Relaxed structures: amorphous Zr63Y30Si7 oxide

A learned potential made each cell by melting and quenching, and DFT then relaxed it at 0 K.

A cell of the glass, with its volume free (O65Si3Y10Zr22), relaxed in r2SCAN+rVV10:
100
Lattice="10.8872 0 0 0 10.8872 0 0 0 10.8872" pbc="T T T"
O 5.557 8.3 0.233
O 4.493 0.177 0.517
O 7.125 10.487 0.54
O 10.512 5.606 0.584
Y 0.504 7.764 0.776
O 8.681 3.518 0.902
O 3.138 3.298 0.978
O 2.244 6.322 1.023
O 6.305 2.327 1.19
O 5.041 6.022 1.169
O 10.295 9.712 1.176
O 0.366 3.199 1.332
Si 10.015 4.301 1.407
O 1.83 0.839 1.635
Zr 5.122 4.01 1.627
O 7.778 7.095 1.634
Zr 10.652 0.607 1.837
Zr 5.948 0.385 1.974
O 3.661 8.384 2.046
Y 5.688 7.688 2.731
O 1.118 8.155 2.839
Zr 2.636 9.94 2.843
Zr 2.076 2.814 2.853
O 9.558 4.729 2.934
O 8.965 0.859 2.95
O 4.295 0.217 3.129
O 6.452 4.392 3.085
Y 8.043 2.949 3.205
O 6.616 9.654 3.151
Y 2.519 6.536 3.311
O 4.12 3.293 3.36
O 1.581 4.578 3.532
Zr 8.714 6.769 3.509
O 0.694 10.531 3.651
O 6.559 1.353 3.802
O 9.159 8.728 3.835
O 0.242 2.317 4.039
O 4.491 6.417 3.954
Zr 8.11 10.387 4.206
O 2.604 1.494 4.464
O 7.087 6.766 4.501
Zr 4.687 1.702 4.645
O 2.952 9.257 4.703
O 10.233 6.502 4.752
Y 0.361 8.443 4.964
Y 10.827 4.445 5.071
Y 5.597 5.13 5.132
Zr 0.911 0.819 5.325
O 8.596 3.493 5.32
O 1.925 6.762 5.447
O 10.091 10.369 5.768
O 5.499 2.957 6.051
O 4.82 0.369 6.174
O 7.646 10.566 6.206
Zr 3.771 9.57 6.516
O 5.425 8.381 6.568
O 1.529 4.356 6.791
O 1.785 10.357 6.839
Si 8.982 10.009 6.927
O 0.343 2.065 6.993
O 4.112 5.397 6.962
O 6.82 5.551 7.084
O 8.82 8.369 7.122
O 3.027 2.14 7.168
Zr 8.186 4.001 7.172
O 9.733 5.213 7.163
Zr 2.301 6.322 7.299
O 0.539 7.966 7.259
Si 1.697 2.93 7.511
Zr 6.844 7.62 7.619
Zr 5.08 1.742 7.811
O 3.061 8.202 7.995
Zr 10.088 6.848 8.334
O 9.495 10.771 8.282
O 6.574 3.306 8.357
Zr 5.058 4.826 8.625
Zr 1.392 9.294 8.665
O 4.155 10.834 8.692
O 9.024 2.969 8.864
Zr 10.517 1.55 9.045
O 0.922 6.021 8.96
O 7.139 9.11 9.015
O 1.324 2.925 9.149
O 5.592 6.782 9.131
O 6.533 1.036 9.301
O 4.26 2.913 9.293
O 8.29 6.643 9.357
O 1.167 0.279 9.555
O 3.409 5.585 9.627
O 10.531 8.471 9.666
Zr 5.65 10.131 9.955
Zr 7.412 2.699 10.234
Y 8.891 9.874 10.334
Y 2.963 1.376 10.438
O 2.234 8.656 10.497
O 6.401 4.523 10.581
Y 1.633 4.657 10.632
O 9.611 1.091 10.799
Zr 6.882 6.558 10.8
Zr 3.721 7.289 10.854

A cell of the glass, with its volume free (O63Si2Y10Zr22), relaxed in r2SCAN+rVV10:
97
Lattice="10.8211 0 0 0 10.8211 0 0 0 10.8211" pbc="T T T"
Zr 6.82 8.058 0.048
Zr 1.517 2.8 0.113
O 8.871 7.654 0.3
O 0.62 6.857 0.472
O 1.699 9.509 0.474
O 10.323 3.218 0.728
O 4.41 6.024 0.724
Y 6.398 1.607 0.957
O 7.376 9.991 0.968
Y 3.473 0.036 1.243
O 9.816 10.587 1.249
Zr 10.602 8.74 1.26
O 1.605 1.293 1.532
O 1.926 4.219 1.55
Y 4.125 4.139 1.843
O 4.247 1.944 1.937
Y 0.031 5.113 1.977
O 3.351 8.255 2.042
O 6.132 7.494 2.286
O 8.285 1.622 2.463
O 5.803 0.182 2.719
Y 10.689 1.26 2.736
O 8.985 8.527 2.738
O 6.232 3.399 2.79
O 8.638 5.43 2.782
Si 4.579 7.465 2.802
O 0.755 9.218 2.91
Zr 7.809 10.41 3.075
Zr 8.185 3.468 3.313
O 4.024 6.028 3.35
Zr 7.883 7.189 3.516
O 10.349 3.394 3.59
O 1.041 6.329 3.665
Zr 5.083 1.953 3.917
Zr 2.077 8.253 3.913
O 3.467 3.433 3.975
O 4.373 8.39 4.191
O 9.493 0.05 4.263
O 7.103 8.977 4.519
O 3.832 0.541 4.642
Zr 2.635 5.077 4.646
O 6.522 0.663 4.997
O 0.84 1.497 5.221
O 8.289 3.048 5.191
O 8.652 7.063 5.325
O 1.686 9.728 5.259
Zr 5.272 9.857 5.279
O 5.597 3.031 5.693
Zr 10.323 3.181 5.742
O 2.178 7.166 5.739
O 1.155 4.488 5.951
Y 10.667 6.498 6.074
Zr 10.375 10.73 6.071
Zr 2.567 0.869 6.198
O 3.826 5.042 6.256
O 6.487 5.427 6.517
O 10.533 8.704 6.537
Si 5.267 4.355 6.55
Zr 8 8.539 6.698
Y 7.36 1.684 6.808
O 9.548 4.788 6.784
O 3.712 9.931 6.785
O 6.045 8.824 6.901
O 8.489 10.435 6.918
O 9.773 1.772 7.043
Zr 1.884 8.648 7.109
O 3.01 2.32 7.472
O 1.193 10.71 7.526
O 5.552 1.001 7.916
Zr 7.907 5.254 7.982
O 8.814 7.166 7.982
O 5.134 3.919 8.129
Y 2.25 4.602 8.05
O 0.854 6.764 8.142
O 7.885 3.31 8.332
Y 5.054 9.779 8.701
O 3.498 6.216 8.961
O 2.647 9.028 8.952
O 0.651 3.454 9.099
Zr 4.386 2.132 9.18
O 7.315 9.277 9.296
Zr 9.539 2.931 9.56
O 6.699 6.301 9.579
Zr 10.151 6.929 9.565
Zr 1.197 10.544 9.617
O 9.327 5.097 9.66
O 10.484 1.027 9.765
Zr 5 5.222 9.828
O 10.4 9.147 9.758
O 2.612 1.149 9.986
O 3.146 3.752 9.992
O 8.026 1.54 10.236
Zr 8.745 10.522 10.264
O 4.985 0.547 10.442
O 4.903 8.576 10.558
O 5.517 3.356 10.69
Y 2.874 7.55 10.668

A cell of the glass, with its volume free (O66Si2Y12Zr22), relaxed in r2SCAN+rVV10:
102
Lattice="10.88 0 0 0 10.88 0 0 0 10.88" pbc="T T T"
O 1.659 5.61 0.164
O 6.714 7.21 0.402
O 1.699 9.079 0.369
Zr 4.845 2.923 0.488
O 10.223 7.214 0.453
O 4.037 6.934 0.55
O 10.029 1.828 0.69
Zr 6.336 0.067 0.846
O 4.749 9.456 0.758
O 8.411 4.88 0.971
Zr 10.503 5.356 1.201
O 9.738 9.94 1.157
O 3.257 3.625 1.544
O 7.266 9.189 1.748
Y 3.087 10.541 1.774
O 4.844 1.144 1.925
O 6.269 3.477 1.923
Zr 2.958 5.648 1.879
O 0.631 3.752 2.035
Y 0.279 8.458 1.964
Zr 5.468 7.888 2.102
O 7.487 0.878 2.371
O 1.264 6.588 2.57
Zr 10.265 2.219 2.654
O 1.276 0.976 2.769
Zr 7.638 4.869 2.997
O 9.627 5.801 3.048
Zr 8.573 10.098 3.02
O 6.301 6.389 3.113
O 3.8 7.21 3.158
O 1.946 9.317 3.332
O 5.081 9.464 3.351
Zr 6.102 2.1 3.525
Y 2.342 2.909 3.62
O 8.854 3.319 3.563
O 3.106 4.98 3.842
O 10.15 9.056 3.806
O 9.771 0.685 3.984
O 4.257 2.108 4.333
O 6.249 3.944 4.401
Zr 2.12 7.442 4.363
O 7.236 9.936 4.628
Zr 0.705 10.618 4.556
O 0.42 3.272 4.708
Zr 10.123 5.043 4.932
Y 4.964 5.733 4.905
Si 5.665 9.427 4.883
O 8.103 5.511 5.124
O 7.144 1.583 5.265
O 0.998 6.039 5.338
O 1.91 1.105 5.506
O 5.851 7.935 5.542
O 4.552 10.31 5.687
O 1.312 8.934 5.855
O 3.309 7.127 6.011
Zr 8.239 0.098 6.282
O 10.404 0.015 6.445
Y 3.963 1.742 6.423
Y 7.409 3.488 6.396
O 3.552 4.206 6.644
O 9.65 3.895 6.675
O 9.84 6.598 6.741
Y 7.549 7.038 6.744
O 8.725 8.929 6.665
Y 0.38 2.179 6.838
O 6.061 5.226 6.815
Zr 2.194 5.611 7.042
Y 3.228 9.229 7.053
Zr 10.568 8.786 7.338
O 6.648 10.394 7.297
O 5.63 2.602 7.707
O 8.223 1.59 7.828
O 0.94 4.314 7.991
O 2.289 1.989 8.085
O 4.102 0.212 8.239
Zr 9.977 5.276 8.274
Zr 4.842 4.632 8.43
O 0.931 7.209 8.363
O 1.648 10.297 8.456
Zr 6.358 0.873 8.677
O 3.24 5.927 8.729
O 8.243 4.195 8.788
Si 2.662 0.628 8.915
O 5.919 6.538 8.907
O 3.57 8.443 9.045
O 10.723 1.796 9.06
O 8.612 6.781 9.074
O 9.98 9.47 9.148
Zr 9.048 2.506 9.827
O 3.674 3.517 9.771
O 6.652 9.655 9.877
Zr 2.108 7.36 10.009
Zr 5.29 8.144 9.966
Y 1.566 3.338 10.051
O 6.009 4.145 10.146
O 10.363 4.317 10.214
Zr 7.384 5.573 10.229
O 7.67 1.135 10.382
O 5.192 1.19 10.366
Y 0.205 10.844 10.411
O 2.327 0.946 10.512
Y 8.587 8.58 10.602

A cell of the glass, with its volume free (O65Si3Y10Zr22), relaxed in r2SCAN+rVV10:
100
Lattice="10.9042 0 0 0 10.9042 0 0 0 10.9042" pbc="T T T"
O 5.456 4.368 0.13
O 9.012 7.67 0.124
Si 3.275 0.415 0.245
O 2.101 7.878 0.18
O 6.93 2.047 0.268
O 3.033 1.99 0.412
O 8.817 4.316 0.426
Zr 0.051 8.065 0.693
O 4.887 7.451 0.779
O 2.732 5.096 1.129
Y 7.102 7.888 1.091
O 6.768 9.995 1.083
O 0.248 1.653 1.276
Zr 1.682 3.175 1.286
O 10.598 9.897 1.322
Zr 4.75 5.544 1.578
O 3.152 10.625 1.744
Zr 3.482 8.511 1.855
O 10.898 6.592 2.018
Zr 6.701 2.421 2.189
O 6.691 6.068 2.23
Y 9.519 4.917 2.473
O 8.066 0.974 2.826
O 5.408 1.067 2.849
O 0.555 4.059 2.832
O 5.304 3.933 2.943
Y 10.263 0.253 3.05
O 3.714 6.791 3
O 8 8.674 3.003
O 2.683 2.552 3.243
O 1.864 8.537 3.175
Zr 6.789 10.321 3.234
O 4.851 9.341 3.32
O 7.918 3.645 3.501
Y 1.581 6.241 3.569
Zr 3.444 0.516 3.769
O 8.766 6.282 3.988
O 1.428 0.447 4.205
Zr 6.856 5.455 4.19
Zr 0.898 2.843 4.633
Zr 3.981 3.698 4.573
O 10.292 9.612 4.619
O 10.045 1.696 4.737
O 4.915 5.542 4.921
Zr 8.821 8.102 4.92
O 2.206 4.608 4.974
Y 4.701 7.854 5.068
Zr 1.272 8.959 5.146
O 4.197 1.772 5.168
O 0.103 7.221 5.191
O 7.403 9.959 5.154
O 10.263 4.167 5.323
O 6.834 7.238 5.347
Zr 8.521 2.921 5.498
O 3.348 9.959 5.47
O 2.651 7.248 5.639
O 6.769 1.963 5.855
O 7.527 4.665 6.029
O 1.255 2.361 6.466
O 4.101 3.85 6.694
Y 10.799 0.623 6.83
Y 10.601 5.625 6.826
O 5.396 10.83 6.755
Zr 7.462 0.111 6.987
Zr 3.262 5.796 7.026
O 8.868 7.172 6.986
Si 3.842 10.47 6.983
O 1.138 9.639 7.105
O 9.199 10.016 7.115
O 8.929 1.819 7.223
Zr 5.096 2.095 7.2
O 5.042 6.797 7.236
Zr 6.925 6.123 7.385
O 3.284 0.981 7.545
O 1.556 4.842 7.867
O 3.703 9.316 8.063
O 9.254 4.604 8.39
O 2.226 7.117 8.43
O 6.64 1.465 8.509
Y 2.063 2.717 8.496
O 6.369 4.321 8.531
Y 8.916 8.648 8.739
O 7.11 9.797 8.759
O 0.348 1.385 8.889
Zr 1.938 9.004 8.911
O 4.345 2.766 9.077
O 3.848 5.267 9.193
O 7.497 6.781 9.242
Y 8.312 2.686 9.292
Si 5.041 4.169 9.488
O 10.85 9.287 9.672
O 0.052 6.498 9.903
Zr 9.093 5.728 10.018
Zr 1.983 5.759 10.035
O 8.86 0.617 10.12
Zr 6.622 0.177 10.291
O 1.204 3.884 10.339
O 2.056 10.664 10.286
O 4.648 0.012 10.453
Zr 10.783 0.366 10.568

A cell of the glass, with its volume free (O63Si2Y10Zr22), relaxed in r2SCAN+rVV10:
97
Lattice="10.7197 0 0 0 10.7197 0 0 0 10.7197" pbc="T T T"
O 7.259 5.641 0.267
Y 1.873 6.7 0.255
O 8.379 8.036 0.646
O 7.67 1.948 0.705
O 2.726 8.777 0.678
O 5.357 3.814 0.793
Zr 9.291 5.989 0.942
Zr 9.664 2.374 1.035
Zr 4.466 9.576 1.049
Y 5.277 6.098 1.167
O 3.117 0.578 1.411
Zr 3.921 2.448 1.352
O 6.809 10.083 1.401
O 0.576 5.546 1.69
O 0.31 8.439 1.691
Si 7.001 0.915 1.793
Zr 1.446 10.15 1.812
O 9.121 3.952 2.142
O 3.17 6.306 2.104
O 10.633 1.128 2.242
O 5.55 1.447 2.285
O 2.512 3.412 2.254
O 5.251 8.064 2.441
Y 7.501 8.294 2.757
O 9.269 6.751 2.97
O 6.897 6.002 3.088
O 7.841 1.123 3.195
Zr 1.797 5.026 3.174
O 3.236 9.555 3.18
O 9.124 9.48 3.606
Zr 3.702 7.657 3.751
Zr 10.594 8.099 3.815
Zr 8.623 4.711 3.88
O 0.826 10.009 3.876
Zr 9.763 0.641 4.246
O 1.764 7.054 4.181
O 4.135 2.188 4.327
Zr 6.089 1.756 4.444
O 10.676 4.872 4.367
O 4.286 5.62 4.359
Y 2.763 0.485 4.629
O 6.657 3.8 4.564
O 9.165 2.837 4.848
Zr 6.209 6.22 5.028
O 5.577 10.588 5.007
O 0.828 1.542 5.061
O 7.335 8.035 5.057
O 2.101 4.172 5.211
O 4.82 7.808 5.542
O 8.221 5.619 5.691
Zr 0.248 3.3 5.8
Y 4.23 3.917 5.77
O 10.664 7.881 5.939
O 8.859 0.206 6.019
O 2.556 9.776 6.243
Y 1.613 6.169 6.289
Zr 6.335 9.256 6.27
O 5.927 2.227 6.473
Y 7.558 3.711 6.8
O 5.798 5.3 6.781
O 10.67 5.174 7.181
O 9.652 2.712 7.401
O 3.307 5.176 7.399
Y 8.857 6.797 7.423
Zr 0.812 9.057 7.406
O 3.749 1.024 7.509
Si 3.427 10.147 7.583
O 0.241 0.313 7.847
O 4.716 9.215 7.755
O 6.939 10.628 7.815
O 2.1 7.577 7.901
O 6.893 7.817 7.888
Zr 8.938 0.782 7.99
O 1.55 2.932 7.99
Y 4.639 6.935 8.163
O 9.892 8.557 8.441
Zr 5.594 1.439 8.46
O 8.247 4.938 8.49
O 7.55 2.242 8.755
O 2.374 10.011 8.799
O 5.311 3.436 8.927
Zr 10.441 4.04 8.88
Zr 3.116 4.123 9.107
Zr 1.544 1.176 9.22
Y 6.845 9.27 9.685
O 1.385 4.796 9.834
O 8.755 10.447 9.822
O 10.626 2.156 9.975
O 3.864 5.836 10.003
O 5.266 0.211 10.111
O 3.07 2.333 10.165
Zr 7.05 3.841 10.155
O 10.421 6.854 10.238
O 5.243 8.074 10.525
Zr 9.976 8.945 10.498
O 9.267 4.118 10.551
O 0.657 10.475 10.676

A cell of the glass, with its volume free (O65Si3Y10Zr22), relaxed in r2SCAN+rVV10:
100
Lattice="10.835 0 0 0 10.835 0 0 0 10.835" pbc="T T T"
Zr 10.782 1.632 0.147
O 10.267 8.674 0.423
O 4.313 0.625 0.477
O 7.428 9.227 0.619
O 7.081 0.817 0.821
O 0.979 5.373 0.765
O 1.663 0.156 0.942
Y 5.724 7.362 0.907
O 2.235 8.248 1.122
O 3.826 6.229 1.45
O 4.728 3.168 1.477
Zr 2.901 2.001 1.668
O 9.174 2.39 1.712
O 0.828 2.541 1.733
Zr 7.231 2.763 1.656
O 7.973 7.019 1.669
O 4.545 9.143 1.67
Zr 0.724 9.359 1.903
Zr 5.622 0.046 2.059
O 6.806 4.773 2.409
O 10.103 10.691 2.593
Si 7.997 5.833 2.825
Y 0.722 5.029 2.892
O 9.414 5.137 2.905
Y 8.614 8.885 2.91
O 3.935 0.775 3.012
Y 4.52 4.793 3.022
Zr 3.35 7.782 2.967
O 2.649 3.563 3.124
O 6.48 1.687 3.172
Zr 10.446 1.767 3.327
O 5.228 7.115 3.307
O 10.693 8.023 3.283
O 6.702 9.767 3.54
O 1.989 9.4 3.592
O 2.461 6.136 3.822
O 1.481 1.333 4.071
O 7.692 6.703 4.213
O 0.096 3.512 4.468
Zr 3.083 0.096 4.791
O 9.19 1.561 4.924
Y 7.225 0.641 4.986
O 9.2 9.472 5.048
Zr 2.087 3.115 5.184
O 3.639 8.083 5.154
Zr 0.343 8.877 5.178
O 3.98 4.213 5.288
Y 5.815 8.3 5.269
O 7.159 3.981 5.38
O 4.874 10.421 5.554
Zr 3.2 6.175 5.877
O 9.681 7.13 6.037
O 3.275 1.736 6.079
Zr 7.873 5.711 6.068
O 1.776 10.122 6.074
O 5.285 6.146 6.224
O 1.576 4.917 6.274
O 1.381 7.509 6.335
Zr 9.854 2.77 6.42
O 6.155 1.677 6.605
Zr 5.52 3.564 6.578
O 7.188 9.99 6.636
O 0.878 2.413 6.889
O 9.464 4.751 7.108
O 7.269 7.321 7.129
Zr 8.727 8.783 7.09
Zr 0.191 6.174 7.3
O 10.542 9.663 7.332
O 5.114 8.699 7.547
Y 2.875 8.877 7.514
Zr 5.56 10.805 7.671
O 6.672 4.791 7.85
O 8.798 2.237 7.923
O 3.327 6.683 7.913
Y 2.453 1.781 8.321
O 4.462 2.921 8.297
Zr 5.457 6.793 8.327
O 9.944 7.479 8.654
O 3.638 10.722 8.653
Y 8.266 3.912 9.109
O 0.96 5.499 9.112
O 8.503 9.347 9.218
O 6.601 0.12 9.321
Zr 10.7 9.714 9.312
O 0.79 0.709 9.355
O 1.738 8.826 9.448
O 4.569 5.416 9.86
O 6.885 6.899 9.857
O 10.529 3.377 10.024
O 4.364 8.131 10.053
Zr 4.716 3.503 10.225
Y 2.652 6.599 10.342
Si 0.063 4.938 10.354
O 9.376 5.53 10.385
Zr 8.707 7.539 10.392
Si 7.725 10.552 10.444
O 9.29 0.351 10.499
O 2.775 2.712 10.479
O 6.776 3.334 10.553
Zr 3.343 9.796 10.731
